Relaxed structures from a DFT study of the reaction O-SiMe3* + AlMe3 → O-AlMe2* + SiMe4 (inhibitor's displacement; following O-H* + SiMe3(NMe2) → O-SiMe3* + HNMe2; the grafted Si is bonded to one O of the surface) on hydroxylated α-Al2O3(0001), with 15.3 bridging OH per nm²

They can include metastable forms and reference structures, such as a clean host or a free molecule. Learned potentials proposed many of the starting structures, and made any amorphous part.

A slab (Al50C6H38O84Si), relaxed in r2SCAN+rVV10 with the first 35 atoms held:
179
Lattice="12.5758 0 0 -6.2879 10.891 0 0 0 25" pbc="T T F"
Al 0.001 0 6
Al 8.085 1.556 6
Al 3.594 3.112 6
Al -0.897 4.668 6
Al 7.187 6.224 6
Al 2.696 7.78 6
Al -1.796 9.335 6
O 11.002 0.59 6.137
O 1.299 1.069 6.137
O 3.871 1.453 6.137
O 6.511 2.146 6.137
O 9.383 2.625 6.137
O -0.621 3.009 6.137
O 2.019 3.702 6.137
O 4.892 4.181 6.137
O 7.464 4.565 6.137
O -2.472 5.258 6.137
O 0.401 5.737 6.137
O 2.972 6.121 6.137
O 5.612 6.814 6.137
O -4.091 7.293 6.137
O -1.519 7.677 6.137
O 1.121 8.369 6.137
O 3.994 8.848 6.137
O 6.565 9.233 6.137
O -3.37 9.925 6.137
O -0.498 10.404 6.137
O 2.074 10.788 6.137
Al 5.39 1.038 7.002
Al 0.899 2.594 7.002
Al 8.984 4.149 7.002
Al 4.492 5.705 7.002
Al 0.001 7.261 7.002
Al -4.49 8.817 7.002
Al 3.594 10.373 7.002
Al 2.697 0.52 7.278
Al 10.779 2.074 7.281
Al 6.289 3.629 7.278
Al 1.798 5.189 7.286
Al -2.694 6.742 7.28
Al 5.388 8.299 7.278
Al 0.9 9.854 7.284
O 4.28 0.061 8.279
O 6.789 0.556 8.277
O 9.598 0.934 8.275
O -0.214 1.631 8.281
O 2.299 2.118 8.276
O 5.107 2.484 8.274
O 7.871 3.175 8.275
O 10.383 3.676 8.287
O 0.617 4.056 8.292
O 3.373 4.734 8.284
O 5.887 5.223 8.261
O 8.705 5.599 8.276
O -1.107 6.284 8.298
O 1.397 6.778 8.295
O 4.197 7.151 8.282
O 6.968 7.85 8.262
O -3.086 8.337 8.274
O -0.283 8.705 8.291
O 2.472 9.4 8.281
O 4.993 9.899 8.272
O -4.772 10.272 8.273
Al 0.001 0.008 9.147
Al 3.598 3.108 9.146
Al 7.177 6.222 9.123
Al 8.087 1.555 9.151
Al -0.896 4.663 9.16
Al 2.694 7.783 9.169
Al -1.795 9.332 9.152
Al 5.396 1.025 9.61
Al 0.906 2.6 9.619
Al 8.981 4.151 9.613
Al 4.475 5.701 9.614
Al 0.006 7.256 9.633
Al -4.493 8.829 9.592
Al 3.591 10.379 9.609
O 4.711 4.061 10.449
O 7.45 4.782 10.433
O 5.798 6.704 10.421
O 8.277 7.192 10.415
O 3.808 8.744 10.44
O 6.572 9.471 10.441
O 8.362 0.125 10.457
O 11.19 0.489 10.459
O 1.121 0.966 10.463
O 3.873 1.657 10.456
O 6.698 2.025 10.46
O 9.199 2.523 10.461
O -0.614 3.25 10.467
O 2.206 3.584 10.478
O -2.269 5.169 10.492
O 2.956 6.335 10.503
O -1.527 7.868 10.494
O 1.31 8.235 10.503
O -3.175 9.807 10.451
O -0.674 10.278 10.471
O 0.222 5.671 10.573
Al -2.772 6.749 11.347
Al 5.405 8.325 11.341
Al 2.703 0.495 11.387
Al 10.78 2.079 11.393
Al 6.294 3.62 11.374
Al 0.919 9.844 11.397
Al 1.84 5.173 11.47
Al -0.014 0.037 11.719
Al 8.063 1.572 11.726
Al 3.588 3.082 11.704
Al -0.9 4.681 11.741
Al 7.131 6.24 11.674
Al -1.795 9.335 11.726
Al 2.704 7.79 11.764
O 5.132 2.626 12.547
O 8.675 5.77 12.492
O 4.302 7.363 12.475
O -2.961 8.213 12.541
O 6.936 0.431 12.608
O 9.607 1.112 12.567
O -0.418 1.555 12.619
O 2.455 1.974 12.606
O 7.658 3.102 12.614
O -2.057 3.569 12.571
H 8.408 3.719 12.634
O 0.638 4.249 12.603
O 3.223 4.59 12.607
O 6.02 5.113 12.576
H 3.998 5.176 12.611
O 6.774 7.775 12.574
H 7.523 8.394 12.588
O -0.26 8.827 12.577
O 2.303 9.349 12.582
O 5.142 9.803 12.576
H 3.058 9.962 12.611
O -4.766 10.425 12.565
O -2.211 10.847 12.629
H 4.831 0.571 12.662
H 0.329 2.174 12.662
H -0.673 6.865 12.844
O -1.349 6.153 12.88
O 1.821 6.669 12.926
H 7.311 0.156 13.448
H 2.835 1.707 13.447
H 6.379 4.867 13.432
H 8.692 6.048 13.428
H 4.596 7.352 13.382
H 5.473 9.498 13.423
H 9.789 1.325 13.483
H 5.311 2.848 13.461
H -1.8 3.343 13.469
H 0.784 4.45 13.529
H -2.961 8.106 13.494
H -0.148 9.056 13.501
H -4.619 10.702 13.469
Si 2.361 6.581 14.508
Al -2.01 6.067 14.735
H 4.318 4.989 14.775
H 4.972 6.626 14.88
H 8.158 7.439 14.921
H 1.516 8.939 15.03
H 7.878 5.714 15.116
C 4.09 6.01 15.077
H 3.257 8.805 15.086
H -0.981 3.576 15.165
C 8.638 6.498 15.207
H 9.833 3.68 15.339
H 1.759 4.305 15.27
H 0.301 5.313 15.309
H -0.051 7.756 15.291
C 2.328 8.279 15.323
H -1.615 8.567 15.295
C -1.802 4.23 15.479
C 1.375 5.313 15.464
C -1.101 7.626 15.537
H 3.984 6.01 16.169
H -3.751 6.582 16.287
H 2.289 8.146 16.408
H 1.524 5.5 16.531
H -1.679 4.331 16.564
H -1.147 7.545 16.63

A slab (Al50C6H38O84Si), relaxed in r2SCAN+rVV10 with the first 35 atoms held:
179
Lattice="12.5758 0 0 -6.2879 10.891 0 0 0 25" pbc="T T F"
Al 0.001 0 6
Al 8.085 1.556 6
Al 3.594 3.112 6
Al -0.897 4.668 6
Al 7.187 6.224 6
Al 2.696 7.78 6
Al -1.796 9.335 6
O 11.002 0.59 6.137
O 1.299 1.069 6.137
O 3.871 1.453 6.137
O 6.511 2.146 6.137
O 9.383 2.625 6.137
O -0.621 3.009 6.137
O 2.019 3.702 6.137
O 4.892 4.181 6.137
O 7.464 4.565 6.137
O -2.472 5.258 6.137
O 0.401 5.737 6.137
O 2.972 6.121 6.137
O 5.612 6.814 6.137
O -4.091 7.293 6.137
O -1.519 7.677 6.137
O 1.121 8.369 6.137
O 3.994 8.848 6.137
O 6.565 9.233 6.137
O -3.37 9.925 6.137
O -0.498 10.404 6.137
O 2.074 10.788 6.137
Al 5.39 1.038 7.002
Al 0.899 2.594 7.002
Al 8.984 4.149 7.002
Al 4.492 5.705 7.002
Al 0.001 7.261 7.002
Al -4.49 8.817 7.002
Al 3.594 10.373 7.002
Al 2.695 0.519 7.279
Al 10.78 2.074 7.28
Al 6.289 3.631 7.279
Al 1.798 5.188 7.283
Al -2.694 6.742 7.281
Al 5.39 8.298 7.282
Al 0.899 9.854 7.28
O 4.276 0.065 8.277
O 6.79 0.559 8.276
O 9.598 0.932 8.278
O -0.216 1.622 8.279
O 2.297 2.115 8.274
O 5.107 2.488 8.276
O 7.869 3.177 8.28
O 10.382 3.672 8.275
O 0.616 4.048 8.279
O 3.375 4.737 8.284
O 5.89 5.226 8.273
O 8.7 5.601 8.278
O -1.111 6.288 8.283
O 1.401 6.784 8.285
O 4.202 7.153 8.29
O 6.971 7.845 8.278
O -3.091 8.338 8.276
O -0.28 8.711 8.281
O 2.475 9.4 8.283
O 4.992 9.894 8.278
O -4.774 10.268 8.277
Al 3.595 3.11 9.146
Al -0.897 4.664 9.147
Al 7.185 6.221 9.148
Al -1.794 9.335 9.146
Al 0.003 0.001 9.151
Al 8.087 1.555 9.15
Al 2.693 7.784 9.165
Al 5.391 1.038 9.608
Al 0.899 2.595 9.61
Al 8.98 4.15 9.61
Al 4.484 5.705 9.617
Al 0 7.261 9.615
Al -4.493 8.818 9.608
Al 3.592 10.373 9.612
O 8.363 0.119 10.465
O 11.187 0.479 10.467
O 1.111 0.965 10.463
O 3.87 1.672 10.455
O 6.7 2.031 10.464
O 9.199 2.521 10.464
O -0.625 3.236 10.453
O 2.21 3.587 10.46
O 4.713 4.073 10.458
O 7.465 4.787 10.463
O -2.286 5.149 10.464
O 0.226 5.645 10.488
O 2.95 6.339 10.5
O 5.804 6.699 10.453
O 8.298 7.188 10.461
O -1.524 7.9 10.459
O 1.304 8.246 10.493
O 3.801 8.742 10.463
O 6.566 9.459 10.459
O -3.187 9.816 10.462
O -0.681 10.3 10.459
Al 2.693 0.518 11.39
Al 10.783 2.077 11.381
Al 6.296 3.627 11.387
Al 1.809 5.165 11.411
Al -2.702 6.744 11.383
Al 5.397 8.301 11.369
Al 0.903 9.853 11.386
Al 12.554 0.021 11.726
Al 8.067 1.576 11.723
Al 3.59 3.116 11.708
Al -0.922 4.696 11.712
Al 7.162 6.242 11.721
Al -1.821 9.361 11.708
Al 2.678 7.783 11.755
O 0.624 4.216 12.53
O 4.259 7.316 12.508
O 6.946 0.438 12.613
H 4.817 0.611 12.645
O 9.611 1.105 12.567
O -0.418 1.551 12.623
O 2.444 2.01 12.591
H 0.344 2.154 12.623
O 5.127 2.641 12.552
O 7.666 3.096 12.626
O -2.038 3.564 12.608
O 3.193 4.635 12.611
O 6.038 5.11 12.607
H 3.935 5.263 12.62
O 8.706 5.768 12.564
O -1.321 6.218 12.624
H -0.603 6.872 12.608
O 6.77 7.768 12.62
O -2.95 8.231 12.595
H 7.526 8.379 12.646
O -0.28 8.88 12.552
O 2.28 9.32 12.638
O 5.14 9.78 12.606
O -4.769 10.445 12.573
O -2.216 10.877 12.622
H 8.416 3.714 12.651
H 3.04 9.928 12.653
O 1.635 6.686 12.825
H 7.35 0.153 13.437
H 2.782 1.734 13.446
H -1.644 3.269 13.432
H 6.4 4.824 13.45
H 4.482 7.459 13.424
H -2.594 7.972 13.448
H 5.527 9.479 13.432
H 9.778 1.362 13.473
H 5.293 2.868 13.467
H 0.787 4.383 13.455
H 8.867 6.017 13.473
H -0.167 9.175 13.455
H -4.609 10.701 13.483
Si 1.667 6.697 14.467
H 4.551 4.167 14.831
H 2.18 4.285 14.767
H -0.688 7.473 14.856
H 3.494 8.349 14.934
H 4.097 6.674 15.132
H 3.019 0.739 15.159
H 1.431 1.533 15.163
H 0.485 8.771 15.213
H 0.483 4.555 15.295
C 1.492 4.977 15.268
C 3.24 7.34 15.268
C 0.296 7.695 15.27
H 5.518 2.904 15.609
C 2.314 1.313 15.773
C 4.765 3.681 15.789
H 1.788 5.13 16.312
H 0.274 7.443 16.334
H 3.058 7.395 16.347
H 5.228 4.433 16.434
H 1.976 0.646 16.573
Al 3.118 2.933 16.554
C 2.525 3.486 18.335
H 1.448 3.363 18.479
H 2.777 4.523 18.575
H 3.009 2.866 19.099

A slab (Al50C6H38O84Si), relaxed in r2SCAN+rVV10 with the first 35 atoms held:
179
Lattice="12.5758 0 0 -6.2879 10.891 0 0 0 25" pbc="T T F"
Al 0.001 0 6
Al 8.085 1.556 6
Al 3.594 3.112 6
Al -0.897 4.668 6
Al 7.187 6.224 6
Al 2.696 7.78 6
Al -1.796 9.335 6
O 11.002 0.59 6.137
O 1.299 1.069 6.137
O 3.871 1.453 6.137
O 6.511 2.146 6.137
O 9.383 2.625 6.137
O -0.621 3.009 6.137
O 2.019 3.702 6.137
O 4.892 4.181 6.137
O 7.464 4.565 6.137
O -2.472 5.258 6.137
O 0.401 5.737 6.137
O 2.972 6.121 6.137
O 5.612 6.814 6.137
O -4.091 7.293 6.137
O -1.519 7.677 6.137
O 1.121 8.369 6.137
O 3.994 8.848 6.137
O 6.565 9.233 6.137
O -3.37 9.925 6.137
O -0.498 10.404 6.137
O 2.074 10.788 6.137
Al 5.39 1.038 7.002
Al 0.899 2.594 7.002
Al 8.984 4.149 7.002
Al 4.492 5.705 7.002
Al 0.001 7.261 7.002
Al -4.49 8.817 7.002
Al 3.594 10.373 7.002
Al 2.695 0.519 7.279
Al 10.78 2.075 7.28
Al 6.289 3.631 7.281
Al 1.798 5.188 7.283
Al -2.694 6.742 7.281
Al 5.39 8.298 7.283
Al 0.899 9.855 7.28
O 4.276 0.065 8.276
O 6.789 0.56 8.274
O 9.598 0.933 8.276
O -0.215 1.622 8.278
O 2.298 2.115 8.275
O 5.105 2.489 8.277
O 7.87 3.178 8.279
O 10.382 3.672 8.276
O 0.616 4.048 8.28
O 3.376 4.737 8.286
O 5.89 5.225 8.275
O 8.7 5.601 8.279
O -1.111 6.287 8.285
O 1.401 6.784 8.286
O 4.202 7.152 8.289
O 6.971 7.845 8.278
O -3.091 8.338 8.276
O -0.28 8.71 8.28
O 2.475 9.4 8.282
O 4.992 9.894 8.276
O -4.774 10.268 8.277
Al 0.002 0.001 9.149
Al 8.087 1.556 9.147
Al 3.594 3.11 9.15
Al 7.185 6.22 9.149
Al -1.793 9.335 9.143
Al -0.897 4.663 9.151
Al 2.693 7.784 9.164
Al 5.391 1.039 9.608
Al 0.898 2.595 9.611
Al 8.981 4.151 9.611
Al 4.484 5.706 9.619
Al 0.001 7.259 9.616
Al -4.493 8.817 9.608
Al 3.592 10.373 9.61
O 8.36 0.122 10.456
O 11.188 0.481 10.461
O 1.114 0.966 10.465
O 3.871 1.671 10.461
O 6.7 2.038 10.458
O 9.2 2.522 10.464
O -0.626 3.236 10.452
O 2.211 3.583 10.462
O 4.709 4.074 10.466
O 7.465 4.788 10.465
O -2.285 5.148 10.468
O 0.226 5.644 10.491
O 2.95 6.339 10.501
O 5.803 6.699 10.455
O 8.299 7.188 10.462
O -1.521 7.898 10.462
O 1.301 8.246 10.494
O 3.802 8.74 10.459
O 6.565 9.459 10.457
O -3.187 9.813 10.461
O -0.682 10.298 10.455
Al 2.694 0.514 11.385
Al 10.784 2.078 11.385
Al 6.294 3.629 11.387
Al 1.809 5.166 11.412
Al -2.7 6.742 11.384
Al 5.396 8.303 11.374
Al 0.904 9.856 11.383
Al 12.554 0.022 11.72
Al 8.069 1.578 11.716
Al 3.582 3.116 11.717
Al -0.917 4.693 11.72
Al 7.162 6.245 11.721
Al -1.821 9.355 11.704
Al 2.678 7.786 11.753
O 0.634 4.208 12.521
O 4.255 7.326 12.514
O 6.931 0.446 12.577
H 4.824 0.604 12.628
O 9.609 1.106 12.557
O -0.419 1.546 12.621
O 2.451 1.995 12.613
H 0.34 2.153 12.631
O 5.123 2.646 12.559
O 7.663 3.095 12.629
O -2.036 3.563 12.611
O 3.176 4.629 12.621
O 6.039 5.111 12.613
H 3.923 5.251 12.637
O 8.705 5.769 12.567
O -1.321 6.219 12.629
H -0.598 6.867 12.625
O 6.767 7.769 12.62
O -2.945 8.228 12.601
H 7.52 8.384 12.649
O -0.284 8.89 12.571
O 2.291 9.335 12.614
O 5.134 9.787 12.593
H 3.045 9.949 12.609
O -4.769 10.435 12.563
O -2.213 10.873 12.621
H 8.418 3.706 12.657
O 1.632 6.694 12.823
H 2.85 1.705 13.438
H -1.658 3.263 13.441
H 0.832 4.319 13.448
H 6.435 4.816 13.437
H 4.49 7.423 13.434
H -2.563 7.953 13.437
H -0.2 9.267 13.447
H 5.475 9.509 13.446
H 7.239 0.243 13.463
H 9.786 1.291 13.479
H 5.305 2.836 13.479
H 8.865 6.031 13.473
H -4.613 10.685 13.473
Si 1.694 6.661 14.464
H 1.426 9.06 14.711
H 4.05 5.836 14.825
H 3.51 10.379 14.825
H -0.314 5.214 14.909
H 6.903 1.634 15.036
H 5.681 0.374 15.188
H 1.186 4.29 15.223
C 0.96 8.224 15.247
H -0.129 8.285 15.202
C 0.713 5.276 15.276
C 3.396 6.592 15.259
H 3.904 7.563 15.25
C 6.493 0.883 15.719
C 3.415 10.66 15.879
H 10.111 0.783 15.973
H 0.664 5.524 16.341
H 3.254 6.339 16.315
H 1.254 8.192 16.302
H 4.08 10.004 16.45
H 6.016 1.428 16.543
Al 1.559 10.587 16.524
C 1.18 9.901 18.32
H 0.155 9.534 18.422
H 1.852 9.096 18.631
H 1.294 10.702 19.059

A slab (Al50C6H38O84Si), relaxed in r2SCAN+rVV10 with the first 35 atoms held:
179
Lattice="12.5758 0 0 -6.2879 10.891 0 0 0 25" pbc="T T F"
Al 0.001 0 6
Al 8.085 1.556 6
Al 3.594 3.112 6
Al -0.897 4.668 6
Al 7.187 6.224 6
Al 2.696 7.78 6
Al -1.796 9.335 6
O 11.002 0.59 6.137
O 1.299 1.069 6.137
O 3.871 1.453 6.137
O 6.511 2.146 6.137
O 9.383 2.625 6.137
O -0.621 3.009 6.137
O 2.019 3.702 6.137
O 4.892 4.181 6.137
O 7.464 4.565 6.137
O -2.472 5.258 6.137
O 0.401 5.737 6.137
O 2.972 6.121 6.137
O 5.612 6.814 6.137
O -4.091 7.293 6.137
O -1.519 7.677 6.137
O 1.121 8.369 6.137
O 3.994 8.848 6.137
O 6.565 9.233 6.137
O -3.37 9.925 6.137
O -0.498 10.404 6.137
O 2.074 10.788 6.137
Al 5.39 1.038 7.002
Al 0.899 2.594 7.002
Al 8.984 4.149 7.002
Al 4.492 5.705 7.002
Al 0.001 7.261 7.002
Al -4.49 8.817 7.002
Al 3.594 10.373 7.002
Al 2.695 0.519 7.279
Al 10.78 2.075 7.28
Al 6.289 3.631 7.281
Al 1.798 5.188 7.282
Al -2.695 6.742 7.28
Al 5.39 8.299 7.283
Al 0.899 9.855 7.281
O 4.276 0.065 8.276
O 6.79 0.559 8.276
O 9.598 0.932 8.279
O -0.216 1.623 8.279
O 2.297 2.116 8.274
O 5.107 2.488 8.276
O 7.869 3.177 8.28
O 10.382 3.671 8.276
O 0.616 4.048 8.279
O 3.376 4.737 8.284
O 5.89 5.226 8.274
O 8.7 5.6 8.278
O -1.111 6.287 8.283
O 1.401 6.784 8.286
O 4.202 7.153 8.29
O 6.97 7.845 8.278
O -3.091 8.338 8.276
O -0.28 8.711 8.281
O 2.475 9.4 8.283
O 4.992 9.894 8.278
O -4.774 10.269 8.277
Al 3.595 3.11 9.146
Al -0.897 4.664 9.147
Al 7.185 6.221 9.149
Al -1.794 9.334 9.145
Al 0.002 0.001 9.151
Al 8.087 1.555 9.15
Al 2.692 7.784 9.165
Al 5.39 1.038 9.609
Al 0.899 2.595 9.61
Al 8.98 4.15 9.61
Al 4.485 5.705 9.617
Al 0 7.261 9.616
Al -4.493 8.818 9.608
Al 3.592 10.373 9.612
O 8.363 0.119 10.465
O 11.186 0.479 10.467
O 1.111 0.965 10.463
O 3.869 1.671 10.455
O 6.7 2.031 10.464
O 9.2 2.521 10.464
O -0.625 3.237 10.453
O 2.21 3.587 10.46
O 4.713 4.073 10.459
O 7.464 4.787 10.463
O -2.286 5.149 10.464
O 0.227 5.644 10.489
O 2.95 6.339 10.5
O 5.803 6.699 10.453
O 8.298 7.188 10.461
O -1.524 7.9 10.459
O 1.304 8.246 10.493
O 3.801 8.742 10.463
O 6.565 9.459 10.459
O -3.188 9.816 10.462
O -0.681 10.3 10.458
Al 2.692 0.518 11.39
Al 10.783 2.077 11.382
Al 6.295 3.626 11.388
Al 1.809 5.165 11.412
Al -2.702 6.744 11.383
Al 5.397 8.301 11.37
Al 0.903 9.853 11.386
Al 12.554 0.02 11.725
Al 8.066 1.576 11.722
Al 3.591 3.116 11.708
Al -0.922 4.696 11.712
Al 7.162 6.242 11.721
Al -1.822 9.361 11.708
Al 2.678 7.784 11.755
O 0.624 4.218 12.533
O 4.258 7.315 12.509
O 6.946 0.439 12.613
H 4.815 0.611 12.645
O 9.61 1.105 12.567
O -0.418 1.551 12.623
O 2.445 2.01 12.591
H 0.346 2.154 12.621
O 5.127 2.64 12.551
O 7.666 3.096 12.626
O -2.038 3.563 12.609
O 3.193 4.635 12.61
O 6.038 5.109 12.607
H 3.936 5.263 12.621
O 8.706 5.768 12.564
O -1.322 6.218 12.624
H -0.604 6.872 12.607
O 6.769 7.768 12.619
O -2.951 8.231 12.594
H 7.525 8.38 12.646
O -0.281 8.88 12.552
O 2.279 9.321 12.637
O 5.139 9.78 12.606
O -4.77 10.446 12.574
O -2.218 10.877 12.622
H 8.417 3.713 12.651
H 3.039 9.929 12.652
O 1.633 6.688 12.825
H 7.348 0.154 13.437
H 2.782 1.734 13.446
H -1.643 3.268 13.432
H 6.401 4.821 13.449
H 4.48 7.459 13.426
H -2.598 7.975 13.449
H 5.525 9.481 13.433
H 9.775 1.361 13.474
H 5.295 2.863 13.467
H 0.785 4.386 13.458
H 8.869 6.016 13.474
H -0.17 9.179 13.454
H -4.615 10.706 13.484
Si 1.66 6.708 14.467
H 2.212 4.311 14.748
H 4.56 4.142 14.848
H -0.71 7.438 14.84
H 3.468 8.384 14.916
H 1.356 1.575 15.093
H 2.913 0.727 15.19
H 4.085 6.721 15.156
H 0.432 8.755 15.225
H 0.516 4.548 15.305
C 1.519 4.984 15.268
C 3.22 7.381 15.27
C 0.265 7.675 15.266
H 5.451 2.816 15.614
C 2.199 1.342 15.753
C 4.734 3.625 15.799
H 1.826 5.144 16.307
H 0.237 7.41 16.327
H 3.027 7.457 16.345
Al 3.04 2.945 16.535
H 5.225 4.34 16.465
H 1.8 0.708 16.552
C 2.468 3.491 18.327
H 1.383 3.442 18.455
H 2.79 4.5 18.599
H 2.896 2.816 19.078

A slab (Al50C2H26O84), relaxed in r2SCAN+rVV10 with the first 35 atoms held:
162
Lattice="12.5758 0 0 -6.2879 10.891 0 0 0 25" pbc="T T F"
Al 0.001 0 6
Al 8.085 1.556 6
Al 3.594 3.112 6
Al -0.897 4.668 6
Al 7.187 6.224 6
Al 2.696 7.78 6
Al -1.796 9.335 6
O 11.002 0.59 6.137
O 1.299 1.069 6.137
O 3.871 1.453 6.137
O 6.511 2.146 6.137
O 9.383 2.625 6.137
O -0.621 3.009 6.137
O 2.019 3.702 6.137
O 4.892 4.181 6.137
O 7.464 4.565 6.137
O -2.472 5.258 6.137
O 0.401 5.737 6.137
O 2.972 6.121 6.137
O 5.612 6.814 6.137
O -4.091 7.293 6.137
O -1.519 7.677 6.137
O 1.121 8.369 6.137
O 3.994 8.848 6.137
O 6.565 9.233 6.137
O -3.37 9.925 6.137
O -0.498 10.404 6.137
O 2.074 10.788 6.137
Al 5.39 1.038 7.002
Al 0.899 2.594 7.002
Al 8.984 4.149 7.002
Al 4.492 5.705 7.002
Al 0.001 7.261 7.002
Al -4.49 8.817 7.002
Al 3.594 10.373 7.002
Al 2.695 0.519 7.283
Al 10.78 2.073 7.28
Al 6.29 3.63 7.281
Al 1.798 5.189 7.281
Al -2.695 6.743 7.278
Al 5.39 8.299 7.282
Al 0.9 9.854 7.28
O 4.275 0.068 8.284
O 6.788 0.558 8.277
O 9.598 0.931 8.277
O -0.212 1.622 8.278
O 2.298 2.122 8.289
O 5.108 2.491 8.286
O 7.868 3.175 8.281
O 10.378 3.67 8.272
O 0.62 4.046 8.284
O 3.38 4.728 8.284
O 5.89 5.221 8.28
O 8.697 5.599 8.277
O -1.119 6.29 8.272
O 1.4 6.784 8.278
O 4.207 7.152 8.279
O 6.972 7.845 8.277
O -3.092 8.34 8.277
O -0.285 8.713 8.28
O 2.476 9.399 8.279
O 4.994 9.894 8.275
O -4.773 10.271 8.279
Al -0.907 4.666 9.138
Al 7.189 6.223 9.148
Al 0.002 0 9.151
Al 8.088 1.549 9.151
Al 3.601 3.111 9.157
Al 2.698 7.782 9.164
Al -1.799 9.335 9.154
Al 5.391 1.031 9.614
Al 0.899 2.598 9.617
Al 8.976 4.144 9.61
Al 4.495 5.706 9.61
Al -0.01 7.274 9.601
Al -4.491 8.817 9.611
Al 3.592 10.366 9.613
O -0.634 3.229 10.442
O 0.189 5.641 10.438
O 8.361 0.114 10.463
O 11.19 0.476 10.462
O 1.119 0.971 10.471
O 3.866 1.678 10.468
O 6.698 2.028 10.464
O 9.195 2.514 10.464
O 2.22 3.613 10.503
O 4.698 4.083 10.5
O 7.46 4.784 10.465
O -2.297 5.142 10.463
O 2.97 6.32 10.46
O 5.807 6.7 10.452
O 8.304 7.185 10.462
O -1.525 7.898 10.46
O 1.305 8.236 10.477
O 3.8 8.736 10.454
O 6.568 9.461 10.457
O -3.184 9.811 10.469
O -0.679 10.293 10.47
Al 1.737 5.23 11.327
Al 2.699 0.508 11.394
Al 10.78 2.066 11.385
Al 6.304 3.618 11.383
Al -2.691 6.736 11.39
Al 5.39 8.306 11.371
Al 0.913 9.836 11.391
Al 12.557 0.021 11.726
Al 8.066 1.564 11.725
Al 3.579 3.108 11.739
Al -0.931 4.673 11.704
Al 7.164 6.251 11.715
Al -1.808 9.346 11.727
Al 2.662 7.75 11.765
O 0.638 4.185 12.489
O 4.263 7.334 12.507
O 6.943 0.429 12.611
H 4.834 0.586 12.646
O 9.608 1.095 12.563
O -0.421 1.545 12.621
O 2.456 1.999 12.63
H 0.325 2.167 12.638
O 5.136 2.629 12.552
O 7.664 3.093 12.625
O -2.045 3.55 12.603
O 6.029 5.111 12.608
O 8.698 5.765 12.57
O -1.311 6.192 12.617
O 6.77 7.77 12.616
O -2.934 8.215 12.612
H 7.525 8.381 12.646
O -0.264 8.853 12.562
O 2.273 9.297 12.63
O 5.137 9.787 12.597
O -4.764 10.436 12.567
O -2.212 10.869 12.627
H 8.421 3.702 12.653
H 4.206 5.098 12.701
O 1.69 6.545 12.688
H -0.556 6.804 12.656
H 3.043 9.89 12.653
O 3.348 4.621 12.833
H 7.331 0.145 13.442
H -1.673 3.28 13.446
H 0.698 4.376 13.434
H 6.41 4.835 13.446
H 4.449 7.48 13.435
H -2.55 7.936 13.446
H 5.484 9.487 13.44
H 9.791 1.319 13.474
H 2.836 1.704 13.461
H 5.335 2.808 13.47
H 8.847 6.032 13.478
H -0.073 9.066 13.475
H -4.602 10.665 13.481
Al 2.446 5.722 14.076
H 4.794 6.442 15.051
H 1.206 3.609 15.171
H 0.134 5.008 15.195
C 1.187 4.703 15.259
C 3.738 6.65 15.269
H 3.621 7.742 15.262
H 1.49 4.92 16.287
H 3.581 6.346 16.308
